Relaxed point defects in OAl2Si34C35 (Amm2)

Each is one defect in a periodic cell, named by the atoms that it adds and removes. Nearby atoms may have rearranged, and its site needn't be the most stable one. Unless it was free, the lattice is the bulk crystal's, which may come from another functional.

One C vacancy (Al2C34OSi34, charge -2), loosely relaxed in r2SCAN:
71
Lattice="0 0 -8.7332 -9.2515 0 0 0 9.2573 -4.3666" pbc="T T T"
Al -1.542 9.237 -12.005
C -4.624 4.636 -10.906
C -1.538 7.644 -10.859
C -7.716 7.651 -10.873
C -4.628 7.728 -10.91
Si -9.244 4.527 -9.963
Si -6.182 4.625 -9.83
Si -3.07 4.63 -9.82
Si -6.181 7.708 -9.823
Si -3.07 7.714 -9.813
Si 0 7.652 -9.819
C -6.238 3.087 -8.739
C -3.028 3.099 -8.711
C -0.004 6.069 -8.738
C -6.168 6.161 -8.726
C -3.088 6.166 -8.721
C 0.001 9.22 -8.715
C -6.158 9.255 -8.731
Al -7.736 0.002 -7.668
Si -4.632 0.003 -7.685
Si -7.95 2.974 -7.652
Si -4.639 3.088 -7.639
Si -7.722 6.13 -7.645
Si -4.629 6.164 -7.647
Si -1.54 6.152 -7.633
Si -1.43 3.135 -7.501
C -4.63 1.536 -6.563
C -7.736 4.6 -6.563
C -4.632 4.63 -6.553
C -4.626 7.706 -6.579
C -7.745 1.558 -6.476
C -1.525 1.574 -6.486
C -1.581 4.691 -6.47
C -7.726 7.71 -6.547
C -1.532 7.718 -6.536
Si -6.184 1.546 -5.474
Si -3.076 1.545 -5.465
Si -6.182 4.626 -5.488
Si -0.005 7.63 -5.469
Si -6.157 7.725 -5.476
Si -3.103 7.731 -5.465
Si -0.007 1.53 -5.425
Si -3.107 4.649 -5.434
Si -0.005 4.62 -5.443
C -6.133 3.101 -4.401
C -3.089 3.092 -4.368
C 0.001 6.15 -4.354
C -6.162 6.182 -4.393
C -3.108 6.199 -4.361
C -3.064 0.01 -4.342
C -9.249 3.088 -4.349
O -0.025 8.907 -4.33
Si -7.711 0.008 -3.281
Si -4.614 0.013 -3.274
Si -7.668 3.103 -3.325
Si -4.617 3.099 -3.28
Si -1.542 3.093 -3.274
Si -7.69 6.189 -3.278
Si -4.636 6.187 -3.269
Si -1.561 6.186 -3.267
Si -1.504 0.024 -3.233
C -7.643 1.57 -2.273
C -7.656 4.65 -2.254
C -4.594 1.573 -2.191
C -1.585 4.645 -2.23
C -1.482 1.585 -2.133
Si -6.159 1.549 -1.113
Si -3.046 1.558 -1.079
Si -9.073 2.075 -1.131
C -6.141 0.005 -0.072
C -3.118 0.007 -0.058

One C vacancy (Al2C34OSi34, charge +1, atomic moments summing to 0.4 μB), loosely relaxed in r2SCAN:
71
Lattice="0 0 -8.7332 -9.2515 0 0 0 9.2573 -4.3666" pbc="T T T"
C -7.712 4.625 -10.911
C -4.632 4.659 -10.895
C -1.512 7.642 -10.897
C -7.709 7.665 -10.89
C -4.621 7.726 -10.931
Si -3.062 7.686 -9.852
Si -3.082 4.627 -9.826
Si -0.002 4.623 -9.823
Si -6.179 4.65 -9.812
Si -9.239 7.691 -9.826
Si -6.161 7.71 -9.829
C -3.106 3.062 -8.758
C -3.041 9.226 -8.768
C -0.005 3.05 -8.719
C -6.183 3.123 -8.704
C -9.249 6.148 -8.709
C -6.163 6.178 -8.722
C -3.083 6.156 -8.734
C -9.231 9.255 -8.739
Si -4.623 0.012 -7.67
Si -4.62 6.135 -7.65
Si -4.555 9.156 -7.685
Si -1.519 9.237 -7.671
Al -7.635 0.021 -7.629
Al -1.584 0.002 -7.611
Si -7.714 3.096 -7.603
Si -4.634 3.073 -7.632
Si -1.555 3.076 -7.624
Si -7.705 6.168 -7.638
Si -1.547 6.153 -7.643
C -4.612 7.655 -6.569
C -4.625 1.536 -6.55
C -7.719 1.61 -6.506
C -1.533 1.606 -6.508
C -7.716 4.648 -6.534
C -4.625 4.604 -6.541
C -1.559 4.626 -6.542
C -7.704 7.734 -6.545
C -1.533 7.719 -6.547
Si -6.168 1.55 -5.454
Si -3.082 1.536 -5.455
Si -9.25 1.567 -5.45
Si -6.165 4.64 -5.452
Si -0.008 4.633 -5.456
Si -9.244 7.647 -5.528
Si -6.14 7.727 -5.479
Si -3.09 7.692 -5.47
Si -3.102 4.613 -5.438
C -6.142 0.012 -4.352
C -9.248 6.203 -4.361
C -6.164 6.187 -4.37
C -3.08 6.16 -4.362
C -3.138 9.243 -4.445
C -3.125 3.049 -4.306
C -6.179 3.08 -4.342
C -0.014 3.106 -4.343
Si -7.695 0.002 -3.291
Si -7.726 3.107 -3.273
Si -1.551 3.091 -3.268
Si -7.696 6.178 -3.261
Si -4.625 6.189 -3.281
Si -1.543 6.16 -3.263
Si -4.683 3.132 -3.223
C -7.719 1.541 -2.193
C -1.536 1.518 -2.194
C -1.542 4.61 -2.177
Si -3.037 1.507 -1.078
Si -9.25 1.599 -1.143
Si -6.198 1.633 -1.082
O -9.246 0.015 -0.141
C -6.084 0.047 -0.117

One C vacancy (Al2C34OSi34, charge -1, atomic moments summing to 0.5 μB), loosely relaxed in r2SCAN:
71
Lattice="0 0 -8.7332 -9.2515 0 0 0 9.2573 -4.3666" pbc="T T T"
Al -7.71 9.223 -12.019
Al -1.539 9.227 -12.018
Si -4.626 9.253 -12.045
C -7.716 7.639 -10.87
C -1.533 7.644 -10.869
C -4.626 7.72 -10.912
Si -9.249 4.61 -9.986
Si -6.165 4.634 -9.837
Si -3.087 4.637 -9.833
Si -6.186 7.709 -9.817
Si -3.063 7.712 -9.815
Si 0.001 7.673 -9.817
Si -9.209 2.284 -9.674
C -6.139 3.082 -8.748
C -3.12 3.088 -8.74
C -0.002 6.092 -8.738
C -6.162 6.16 -8.726
C -3.087 6.163 -8.725
C -9.249 9.245 -8.709
Si -7.662 2.96 -7.659
Si -7.718 6.141 -7.658
Si -1.536 6.148 -7.651
Si -1.609 3.007 -7.629
Si -4.63 3.077 -7.629
Si -4.626 6.16 -7.647
C -7.735 4.581 -6.601
C -4.627 4.62 -6.553
C -1.536 4.606 -6.573
C -4.623 7.7 -6.583
C -4.623 1.526 -6.548
C -7.718 1.55 -6.486
C -1.528 1.561 -6.491
C -7.725 7.711 -6.542
C -1.526 7.714 -6.537
Si -6.173 4.611 -5.481
Si -3.084 4.621 -5.466
Si -0.002 4.592 -5.47
Si -9.25 7.648 -5.467
Si -6.151 7.723 -5.481
Si -3.1 7.726 -5.476
Si -9.249 1.542 -5.435
Si -6.172 1.53 -5.448
Si -3.074 1.532 -5.446
C -6.156 3.088 -4.381
C -3.087 3.086 -4.371
C 0 6.142 -4.38
C -6.165 6.175 -4.406
C -3.092 6.182 -4.394
C -6.128 9.255 -4.435
C -6.181 0.002 -4.334
C -3.059 0.005 -4.33
C -9.249 3.086 -4.343
O 0 8.952 -4.332
Si -4.62 0.004 -3.274
Si -7.69 3.103 -3.282
Si -4.623 3.093 -3.284
Si -1.549 3.103 -3.269
Si -7.689 6.187 -3.291
Si -4.629 6.18 -3.289
Si -1.561 6.189 -3.286
Si -7.74 0.04 -3.222
Si -1.498 0.042 -3.211
C -4.617 1.56 -2.208
C -4.625 4.637 -2.192
C -7.654 4.664 -2.247
C -1.595 4.663 -2.24
C -7.721 1.618 -2.125
C -1.506 1.623 -2.093
Si -6.148 1.541 -1.104
Si -3.092 1.545 -1.092
C -3.121 -0.001 -0.063

One Al vacancy (AlC35OSi34, charge -3), relaxed in r2SCAN:
71
Lattice="0 0 -8.7332 -9.2515 0 0 0 9.2573 -4.3666" pbc="T T T"
Si -4.673 9.256 -12.062
C -4.622 4.638 -10.909
C -1.543 4.62 -10.909
C -4.624 7.719 -10.919
C -1.522 7.654 -10.877
C -7.72 7.601 -10.828
Si -6.214 7.72 -9.862
Si -9.241 4.614 -9.816
Si -6.173 4.625 -9.812
Si -3.084 4.626 -9.82
Si -9.207 7.696 -9.847
Si -3.076 7.709 -9.842
C -0.001 3.035 -8.729
C -6.168 3.081 -8.734
C -3.083 3.082 -8.733
C -0.011 6.141 -8.7
C -6.151 6.165 -8.719
C -3.084 6.161 -8.731
C -6.167 9.255 -8.736
C 0 9.254 -8.736
Si -7.707 9.255 -7.663
Si -1.537 9.256 -7.667
Al -1.502 0 -7.642
Si -7.699 3.031 -7.599
Si -4.635 3.069 -7.64
Si -1.54 3.075 -7.624
Si -7.704 6.173 -7.639
Si -4.626 6.16 -7.643
Si -1.544 6.161 -7.642
Si -4.634 9.256 -7.648
C -4.624 1.537 -6.553
C -7.706 4.654 -6.552
C -4.624 7.687 -6.58
C -1.544 7.715 -6.559
C -1.52 1.604 -6.512
C -7.719 1.663 -6.463
C -4.622 4.616 -6.543
C -1.541 4.636 -6.544
C -7.715 7.733 -6.549
Si -6.214 1.538 -5.497
Si -3.076 1.547 -5.477
Si -9.206 1.562 -5.482
Si -9.24 4.641 -5.451
Si -3.083 4.629 -5.453
Si -9.248 7.712 -5.502
Si -3.103 7.732 -5.463
Si -6.174 4.63 -5.446
Si -6.164 7.764 -5.425
C -6.079 9.256 -4.457
C -3.082 -0.001 -4.377
C -6.153 3.088 -4.351
C -3.082 3.093 -4.365
C -6.169 6.174 -4.366
C -3.083 6.174 -4.364
C 0 6.221 -4.361
C -0.008 3.112 -4.33
Si -7.703 3.085 -3.27
Si -4.626 3.095 -3.276
Si -1.543 3.094 -3.275
Si -4.636 6.187 -3.272
Si -1.541 6.182 -3.256
Si -7.7 6.228 -3.23
C -7.714 1.523 -2.182
C -1.543 1.54 -2.194
C -4.623 1.568 -2.214
C -7.707 4.603 -2.184
Si -9.247 1.544 -1.136
Si -6.163 1.491 -1.059
Si -3.102 1.524 -1.097
O -0.152 0 -0.285
C -3.101 0 -0.042

One Al vacancy (AlC35OSi34, charge -2, atomic moments summing to 0.5 μB), loosely relaxed in r2SCAN:
71
Lattice="0 0 -8.7332 -9.2515 0 0 0 9.2573 -4.3666" pbc="T T T"
Al -1.508 9.256 -12.01
C -4.624 4.638 -10.903
C -1.544 4.619 -10.909
C -7.708 7.607 -10.853
C -4.622 7.714 -10.911
C -1.521 7.654 -10.883
Si -9.204 7.699 -9.86
Si -6.213 7.717 -9.859
Si -9.245 4.617 -9.819
Si -6.176 4.636 -9.813
Si -3.083 4.629 -9.815
Si -3.068 7.706 -9.837
C -0.001 3.04 -8.73
C -6.169 3.095 -8.728
C -3.084 3.084 -8.729
C -0.008 6.149 -8.708
C -6.155 6.171 -8.715
C -3.087 6.168 -8.723
C -9.25 9.255 -8.745
Si -1.537 9.256 -7.671
Si -4.626 0.001 -7.638
Si -7.703 3.047 -7.606
Si -4.631 3.077 -7.634
Si -1.54 3.079 -7.624
Si -7.71 6.173 -7.641
Si -4.631 6.159 -7.638
Si -1.543 6.162 -7.642
C -7.708 4.655 -6.553
C -4.631 7.7 -6.567
C -1.55 7.718 -6.562
C -4.619 1.543 -6.542
C -1.517 1.601 -6.518
C -7.699 1.652 -6.492
C -4.625 4.618 -6.537
C -1.543 4.636 -6.544
C -7.724 7.738 -6.542
Si -6.206 1.54 -5.492
Si -3.066 1.549 -5.471
Si -9.204 1.554 -5.495
Si -9.243 4.637 -5.454
Si -3.083 4.626 -5.45
Si -3.101 7.723 -5.461
Si -0.011 7.705 -5.502
Si -6.179 4.619 -5.447
Si -6.178 7.708 -5.442
O -0.153 9.256 -4.651
C -6.167 -0.001 -4.372
C -3.083 -0.001 -4.376
C -3.086 3.087 -4.356
C -6.171 6.162 -4.36
C -3.085 6.171 -4.364
C -0.003 6.214 -4.364
C -3.119 9.256 -4.416
C -6.156 3.083 -4.345
C -0.005 3.102 -4.34
Si -7.711 -0.001 -3.302
Si -4.634 0 -3.288
Si -7.709 3.085 -3.272
Si -4.629 3.097 -3.269
Si -1.542 3.092 -3.274
Si -4.631 6.18 -3.269
Si -1.542 6.177 -3.257
Si -7.707 6.213 -3.234
C -7.721 1.52 -2.175
C -1.549 1.536 -2.194
C -4.63 1.557 -2.2
C -7.709 4.601 -2.183
Si -3.101 1.533 -1.093
Si -0.01 1.55 -1.134
Si -6.175 1.551 -1.077
C -6.015 0.003 -0.109

One Si vacancy (Al2C35OSi33, charge -4), relaxed in r2SCAN:
71
Lattice="0 0 -8.7332 -9.2515 0 0 0 9.2573 -4.3666" pbc="T T T"
C -4.624 4.636 -10.91
C -7.717 7.654 -10.88
C -4.624 7.714 -10.93
C -1.531 7.654 -10.88
Si -9.249 4.569 -9.776
Si -6.177 4.613 -9.817
Si -3.069 4.613 -9.817
Si -9.249 7.712 -9.811
Si -6.177 7.711 -9.839
Si -3.071 7.71 -9.839
C -6.165 9.239 -8.761
C -3.084 9.239 -8.761
C -6.169 3.085 -8.728
C -3.078 3.084 -8.728
C -9.248 6.186 -8.717
C -6.163 6.17 -8.728
C -3.082 6.169 -8.729
C -9.25 3.199 -8.625
Al -7.722 0.011 -7.67
Si -4.624 0.009 -7.687
Al -1.528 0.01 -7.669
Si -7.755 3.098 -7.654
Si -4.624 3.084 -7.657
Si -1.494 3.097 -7.655
Si -7.716 6.177 -7.628
Si -4.623 6.168 -7.649
Si -1.53 6.176 -7.627
C -4.624 1.544 -6.559
C -4.623 4.64 -6.556
C -4.625 7.706 -6.575
C -7.727 1.607 -6.52
C -1.521 1.606 -6.52
C -7.688 4.657 -6.524
C -1.558 4.657 -6.522
C -7.715 7.734 -6.534
C -1.534 7.733 -6.535
Si -6.186 1.554 -5.467
Si -3.063 1.553 -5.468
Si -6.162 4.637 -5.454
Si -3.084 4.638 -5.453
Si -9.25 7.691 -5.462
Si -6.157 7.737 -5.46
Si -3.091 7.737 -5.46
Si -9.25 1.571 -5.445
Si -9.249 4.619 -5.448
C 0.001 0.009 -4.373
C -6.157 3.112 -4.38
C -3.091 3.113 -4.378
C -9.249 6.165 -4.359
C -6.16 6.182 -4.359
C -3.087 6.182 -4.36
C -9.249 3.101 -4.342
O 0.001 8.959 -4.315
Si -4.624 0.023 -3.292
Si -7.716 0.065 -3.253
Si -1.533 0.064 -3.254
Si -4.624 3.082 -3.282
Si -4.624 6.178 -3.271
Si -7.712 3.03 -3.232
Si -1.534 3.03 -3.232
Si -7.708 6.158 -3.245
Si -1.54 6.158 -3.245
C -7.601 1.535 -2.26
C -1.644 1.531 -2.261
C -4.624 1.566 -2.186
C -7.707 4.612 -2.176
C -1.539 4.612 -2.175
Si -6.205 1.544 -1.144
Si -3.041 1.542 -1.143
C -6.126 0.008 -0.059
C -3.122 0.008 -0.059

One Si vacancy (Al2C35OSi33, charge -3, atomic moments summing to 0.5 μB), loosely relaxed in r2SCAN:
71
Lattice="0 0 -8.7332 -9.2515 0 0 0 9.2573 -4.3666" pbc="T T T"
C -7.708 4.617 -10.906
C -4.623 4.637 -10.907
C -1.538 4.615 -10.907
C -7.717 7.654 -10.875
C -4.625 7.717 -10.925
C -1.532 7.653 -10.876
Si -9.249 4.576 -9.776
Si -6.175 4.619 -9.816
Si -3.07 4.617 -9.816
Si -6.177 7.707 -9.835
Si -3.071 7.707 -9.836
Si 0.001 7.703 -9.813
C -6.163 9.246 -8.755
C -3.086 9.244 -8.758
C -6.168 3.088 -8.725
C -3.077 3.085 -8.726
C -9.248 6.184 -8.714
C -6.164 6.169 -8.723
C -3.083 6.168 -8.725
C -9.245 3.182 -8.645
Al -7.725 0.006 -7.661
Si -4.624 0.008 -7.68
Al -1.526 0.005 -7.663
Si -7.753 3.097 -7.653
Si -4.622 3.087 -7.651
Si -1.492 3.095 -7.655
Si -7.717 6.172 -7.628
Si -4.624 6.167 -7.646
Si -1.531 6.172 -7.628
C -4.624 1.545 -6.558
C -4.623 4.636 -6.552
C -4.625 7.705 -6.572
C -7.726 1.608 -6.519
C -1.522 1.607 -6.521
C -7.689 4.655 -6.523
C -1.556 4.652 -6.526
C -7.718 7.732 -6.531
C -1.533 7.731 -6.533
Si -6.184 1.555 -5.471
Si -3.064 1.554 -5.471
Si 0 1.573 -5.453
Si -9.25 4.625 -5.453
Si -6.162 4.643 -5.453
Si -3.083 4.642 -5.454
Si -6.156 7.733 -5.458
Si -3.093 7.733 -5.459
Si -0.001 7.683 -5.456
C -0.001 0.009 -4.375
C -6.156 3.109 -4.376
C -3.091 3.109 -4.378
C -9.25 6.164 -4.355
C -6.161 6.184 -4.356
C -3.086 6.182 -4.358
C 0.001 3.103 -4.345
O 0.001 8.966 -4.323
Si -7.719 0.026 -3.274
Si -4.623 0.012 -3.292
Si -1.534 0.032 -3.271
Si -7.714 3.073 -3.254
Si -4.622 3.092 -3.283
Si -4.624 6.18 -3.268
Si -1.536 3.063 -3.249
Si -7.708 6.163 -3.245
Si -1.541 6.162 -3.245
C -7.569 1.54 -2.291
C -1.667 1.536 -2.284
C -4.626 1.562 -2.2
Si -6.189 1.546 -1.107
Si -3.052 1.543 -1.113
C -6.13 0.007 -0.054
C -3.121 0.006 -0.056

One interstitial O atom (Al2C35O2Si34, charge -2), loosely relaxed in r2SCAN:
73
Lattice="0 0 -8.7332 -9.2515 0 0 0 9.2573 -4.3666" pbc="T T T"
Al -1.558 9.202 -12.001
C -4.62 4.645 -10.908
C -7.719 7.661 -10.879
C -4.619 7.721 -10.911
C -1.545 7.629 -10.846
Si -6.173 4.625 -9.816
Si -3.085 4.632 -9.822
Si -0.018 4.77 -9.847
Si -9.249 7.732 -9.82
Si -6.178 7.714 -9.829
Si -3.069 7.7 -9.815
C -0.092 3.346 -8.772
C -6.167 3.081 -8.744
C -3.101 3.089 -8.736
C -9.246 6.241 -8.709
C -6.163 6.169 -8.724
C -3.09 6.158 -8.724
C -6.144 9.251 -8.721
O -8.302 1.334 -8.632
Si -4.61 -0.001 -7.676
Si -7.771 2.966 -7.699
Si -1.553 3.129 -7.657
Al -7.697 0.027 -7.645
Si -4.64 3.079 -7.646
Si -7.708 6.165 -7.631
Si -4.623 6.16 -7.646
Si -1.545 6.174 -7.649
C -1.477 1.61 -6.555
C -7.705 4.613 -6.569
C -4.617 4.627 -6.553
C -4.619 7.696 -6.582
C -1.55 7.703 -6.557
C -4.599 1.541 -6.546
C -1.548 4.651 -6.545
C -7.721 7.735 -6.529
C -7.66 1.617 -6.373
Si -3.031 1.554 -5.483
Si -9.238 4.591 -5.474
Si -6.166 4.636 -5.479
Si -3.077 4.64 -5.456
Si -0.03 7.57 -5.482
Si -6.145 7.728 -5.459
Si -3.1 7.728 -5.469
Si -9.215 1.569 -5.437
Si -6.139 1.568 -5.419
C -9.249 0.015 -4.364
C -3.051 0.008 -4.366
C -6.105 3.135 -4.362
C -3.057 3.093 -4.361
C -9.248 6.088 -4.372
C -6.161 6.178 -4.377
C -3.09 6.186 -4.372
C -6.073 9.232 -4.425
C -9.245 3.101 -4.346
O -0.18 8.696 -4.304
Si -7.709 0.02 -3.29
Si -4.604 0.003 -3.279
Si -1.508 0.002 -3.262
Si -7.666 3.135 -3.326
Si -4.599 3.106 -3.269
Si -1.519 3.106 -3.268
Si -7.702 6.182 -3.273
Si -4.627 6.185 -3.274
Si -1.549 6.173 -3.272
C -7.655 1.606 -2.299
C -4.596 1.561 -2.208
C -7.703 4.647 -2.192
C -1.559 4.646 -2.198
C -1.488 1.541 -2.141
Si -9.141 1.868 -1.185
Si -6.161 1.529 -1.101
Si -3.075 1.538 -1.083
C -3.114 0.001 -0.058

One interstitial O atom (Al2C35O2Si34, charge -1, atomic moments summing to 0.6 μB), loosely relaxed in r2SCAN:
73
Lattice="0 0 -8.7332 -9.2515 0 0 0 9.2573 -4.3666" pbc="T T T"
Al -7.733 9.123 -12.187
Si -4.602 9.24 -12.053
Al -1.558 9.185 -12.014
C -7.705 4.651 -10.919
C -7.726 7.684 -10.868
C -4.616 7.718 -10.913
C -1.545 7.631 -10.848
Si -6.167 4.634 -9.824
Si -3.088 4.628 -9.829
Si -0.026 4.773 -9.845
Si -6.167 7.719 -9.83
Si -3.068 7.699 -9.816
Si -0.012 7.737 -9.81
C -0.079 3.357 -8.762
C -6.164 3.092 -8.743
C -3.094 3.088 -8.738
C -9.247 6.243 -8.711
C -6.164 6.174 -8.732
C -3.092 6.153 -8.732
C -6.15 9.255 -8.723
O -8.294 1.329 -8.521
Si -7.758 3.068 -7.705
Si -4.631 3.086 -7.652
Si -1.552 3.138 -7.657
Si -4.621 6.158 -7.655
Si -1.551 6.173 -7.655
Si -7.706 6.185 -7.639
C -4.597 1.532 -6.566
C -1.485 1.602 -6.567
C -7.702 4.646 -6.56
C -4.618 4.624 -6.554
C -4.616 7.691 -6.592
C -1.553 7.696 -6.562
C -1.546 4.651 -6.545
C -7.72 7.74 -6.53
C -7.684 1.784 -6.323
Si -3.037 1.544 -5.487
Si -9.242 4.599 -5.47
Si -6.162 4.642 -5.481
Si -3.076 4.637 -5.458
Si -0.041 7.549 -5.5
Si -6.13 7.715 -5.477
Si -3.1 7.721 -5.474
Si -6.091 1.541 -5.427
Si -0.03 1.569 -5.417
C -9.249 0.021 -4.357
C -3.05 0.008 -4.363
C -6.13 3.12 -4.375
C -3.055 3.082 -4.366
C 0.001 6.087 -4.368
C -6.162 6.178 -4.375
C -3.088 6.181 -4.374
C -6.063 9.221 -4.437
C -3.111 9.25 -4.43
C -9.243 3.101 -4.341
O -0.173 8.682 -4.326
Si -7.71 0.034 -3.274
Si -4.599 0.002 -3.278
Si -7.674 3.122 -3.306
Si -4.596 3.096 -3.278
Si -1.524 3.098 -3.253
Si -7.703 6.174 -3.276
Si -4.623 6.183 -3.277
Si -1.555 6.168 -3.27
Si -1.51 0.004 -3.249
C -7.66 1.606 -2.254
C -4.594 1.561 -2.208
C -4.625 4.636 -2.188
C -1.56 4.644 -2.198
C -1.469 1.538 -2.115
Si -6.142 1.535 -1.096
Si -3.068 1.534 -1.081
Si -9.12 1.857 -1.11

One interstitial C atom (Al2C36OSi34, charge +4), loosely relaxed in r2SCAN:
73
Lattice="0 0 -8.7332 -9.2515 0 0 0 9.2573 -4.3666" pbc="T T T"
Al -7.913 9.059 -11.997
Al -1.652 9.245 -11.991
C -4.648 7.72 -10.923
C -1.544 7.65 -10.893
C -7.749 7.589 -10.849
Si -6.199 4.741 -9.923
Si -3.097 4.636 -9.822
Si -0.043 4.645 -9.839
Si -6.186 7.708 -9.841
Si -3.076 7.706 -9.826
Si -0.043 7.665 -9.814
C -9.248 9.251 -8.77
C -6.179 9.252 -8.753
C -6.228 0.237 -8.685
C -3.11 3.087 -8.747
C -0.038 3.079 -8.742
C -6.189 6.145 -8.719
C -3.115 6.174 -8.731
C -0.03 6.154 -8.706
C -3.067 9.247 -8.739
C -6.24 2.782 -8.579
C -6.693 1.476 -7.985
Si -7.742 6.194 -7.651
Si -4.609 9.247 -7.679
Si -1.546 9.255 -7.656
Si -4.539 0.016 -7.585
Si -4.547 3.071 -7.57
Si -1.577 3.108 -7.634
Si -7.845 3.265 -7.615
Si -4.643 6.161 -7.642
Si -1.578 6.166 -7.647
C -7.548 1.595 -6.745
C -1.497 1.604 -6.555
C -4.644 4.626 -6.551
C -1.565 4.647 -6.557
C -4.674 7.729 -6.554
C -1.575 7.725 -6.554
C -4.538 1.541 -6.5
C -7.734 4.703 -6.524
C -7.745 7.762 -6.541
Si -6.173 4.65 -5.466
Si -3.086 4.638 -5.457
Si -0.041 4.654 -5.464
Si -0.053 7.629 -5.548
Si -6.206 7.682 -5.488
Si -3.131 7.714 -5.465
Si -3.014 1.549 -5.422
Si -0.056 1.539 -5.449
Si -6.057 1.554 -5.413
O -0.043 9.248 -4.512
C -9.232 3.092 -4.4
C -6.171 3.102 -4.38
C -3.066 3.102 -4.369
C -6.193 6.199 -4.359
C -3.109 6.173 -4.373
C -0.026 6.202 -4.359
Si -7.727 0.003 -3.324
Si -7.716 3.09 -3.316
Si -4.604 3.112 -3.316
Si -1.544 3.094 -3.282
Si -7.734 6.15 -3.271
Si -4.638 6.195 -3.287
Si -1.579 6.172 -3.265
C -4.588 1.564 -2.272
C -7.727 1.535 -2.227
C -1.539 1.533 -2.185
C -7.738 4.584 -2.186
C -4.648 4.619 -2.18
C -1.559 4.62 -2.195
Si -6.122 1.553 -1.33
Si -0.011 1.62 -1.174
Si -3.099 1.549 -1.109
C -3.183 0.005 -0.082

One interstitial C atom (Al2C36OSi34, charge -2), loosely relaxed in r2SCAN:
73
Lattice="0 0 -8.7332 -9.2515 0 0 0 9.2573 -4.3666" pbc="T T T"
C -4.622 4.64 -10.919
C -1.56 7.627 -10.866
C -4.627 7.715 -10.926
C -7.64 7.576 -10.785
Si -9.25 4.614 -9.833
Si -6.164 4.618 -9.832
Si -3.083 4.621 -9.838
Si -9.246 7.683 -9.841
Si -6.135 7.662 -9.78
Si -3.079 7.692 -9.838
C -3.083 3.077 -8.751
C -9.247 3.06 -8.745
C -6.166 3.077 -8.746
C -6.137 6.125 -8.71
C -3.107 6.144 -8.746
C -0.001 6.141 -8.731
O -9.055 -0.001 -7.792
Si -4.634 0.001 -7.69
Si -4.623 3.076 -7.654
Si -7.701 6.156 -7.662
Si -1.562 6.154 -7.684
Al -1.605 0 -7.642
Si -7.698 3.073 -7.628
Si -1.543 3.073 -7.639
Si -4.619 6.146 -7.64
Al -7.427 0.002 -7.376
C -4.627 1.543 -6.56
C -7.707 4.642 -6.56
C -4.621 4.617 -6.553
C -1.542 4.645 -6.567
C -7.706 7.693 -6.604
C -4.64 7.694 -6.582
C -1.591 7.689 -6.644
C -1.559 1.631 -6.5
C -7.639 1.684 -6.419
Si -0.05 7.675 -5.581
Si -9.246 1.576 -5.475
Si -3.079 1.566 -5.472
Si -9.25 4.644 -5.467
Si -6.164 4.638 -5.465
Si -3.081 4.637 -5.471
Si -6.183 7.724 -5.481
Si -3.102 7.734 -5.485
Si -6.134 1.597 -5.415
C -0.281 9.256 -4.766
C -6.154 0 -4.37
C -3.1 -0.001 -4.397
C 0.001 -0.001 -4.399
C -3.106 3.113 -4.379
C -0.002 3.116 -4.362
C -9.247 6.197 -4.377
C -6.167 6.181 -4.378
C -3.082 6.181 -4.384
C -6.137 3.132 -4.343
Si -7.713 -0.001 -3.302
Si -4.624 0.001 -3.284
Si -1.554 -0.001 -3.328
Si -7.701 3.102 -3.294
Si -4.619 3.111 -3.273
Si -1.562 3.105 -3.315
Si -7.699 6.185 -3.26
Si -4.622 6.182 -3.287
Si -1.544 6.186 -3.271
C -1.59 1.568 -2.277
C -7.707 1.564 -2.235
C -4.64 1.564 -2.215
C -7.707 4.616 -2.191
C -1.543 4.614 -2.199
Si -0.05 1.579 -1.215
Si -6.184 1.534 -1.113
Si -3.102 1.525 -1.118
C -6.15 0.001 -0.069
C -3.195 0 -0.069

One interstitial C atom (Al2C36OSi34, charge -4), loosely relaxed in r2SCAN:
73
Lattice="0 0 -8.7332 -9.2515 0 0 0 9.2573 -4.3666" pbc="T T T"
C -7.715 4.667 -10.887
C -4.628 4.688 -10.874
C -1.542 4.667 -10.889
C -7.71 7.736 -10.872
C -1.54 7.737 -10.873
C -4.626 7.777 -10.911
Si -0.003 4.613 -9.768
Si -6.181 4.666 -9.796
Si -3.074 4.669 -9.797
Si 0 7.736 -9.835
Si -6.185 7.767 -9.837
Si -3.066 7.767 -9.838
C -6.184 3.126 -8.702
C -3.071 3.126 -8.705
C -6.159 6.213 -8.722
C -3.095 6.213 -8.726
C -0.001 6.183 -8.69
C -9.238 1.663 -8.629
C -0.001 3.19 -8.517
Si -4.626 0.064 -7.668
Al -7.853 0.234 -7.713
Al -1.4 0.225 -7.713
Si -4.627 3.124 -7.62
Si -7.692 6.196 -7.622
Si -4.625 6.225 -7.635
Si -1.563 6.196 -7.623
Si -7.698 3.139 -7.529
Si -1.554 3.14 -7.531
C -7.672 7.723 -6.551
C -1.582 7.725 -6.551
C -4.625 1.594 -6.521
C -7.677 4.709 -6.492
C -4.626 4.691 -6.541
C -1.573 4.707 -6.494
C -4.628 7.751 -6.541
C -7.681 1.693 -6.373
C -1.569 1.692 -6.379
Si -0.001 7.692 -5.537
Si -6.16 1.605 -5.4
Si -3.091 1.604 -5.402
Si 0.001 1.611 -5.4
Si -0.001 4.649 -5.437
Si -6.152 4.708 -5.427
Si -3.099 4.71 -5.428
Si -6.162 7.782 -5.434
Si -3.092 7.779 -5.437
C -6.155 0.024 -4.354
C -3.094 0.024 -4.353
C 0 0.019 -4.378
C -0.002 6.139 -4.38
C 0 3.148 -4.323
C -6.128 3.184 -4.346
C -3.127 3.185 -4.348
C -6.158 6.236 -4.327
C -3.095 6.236 -4.33
O -9.25 8.579 -4.161
Si -7.726 0.02 -3.273
Si -4.625 0.044 -3.261
Si -1.525 0.022 -3.271
Si -7.687 3.168 -3.287
Si -1.566 3.168 -3.289
Si -4.629 3.163 -3.243
Si -7.729 6.241 -3.242
Si -4.625 6.241 -3.239
Si -1.525 6.241 -3.243
C -7.613 1.618 -2.322
C -1.644 1.627 -2.32
C -4.626 1.614 -2.187
Si -0.006 1.178 -1.566
Si -6.187 1.593 -1.103
Si -3.067 1.593 -1.105
C -6.151 0.069 -0.042
C -3.102 0.067 -0.045
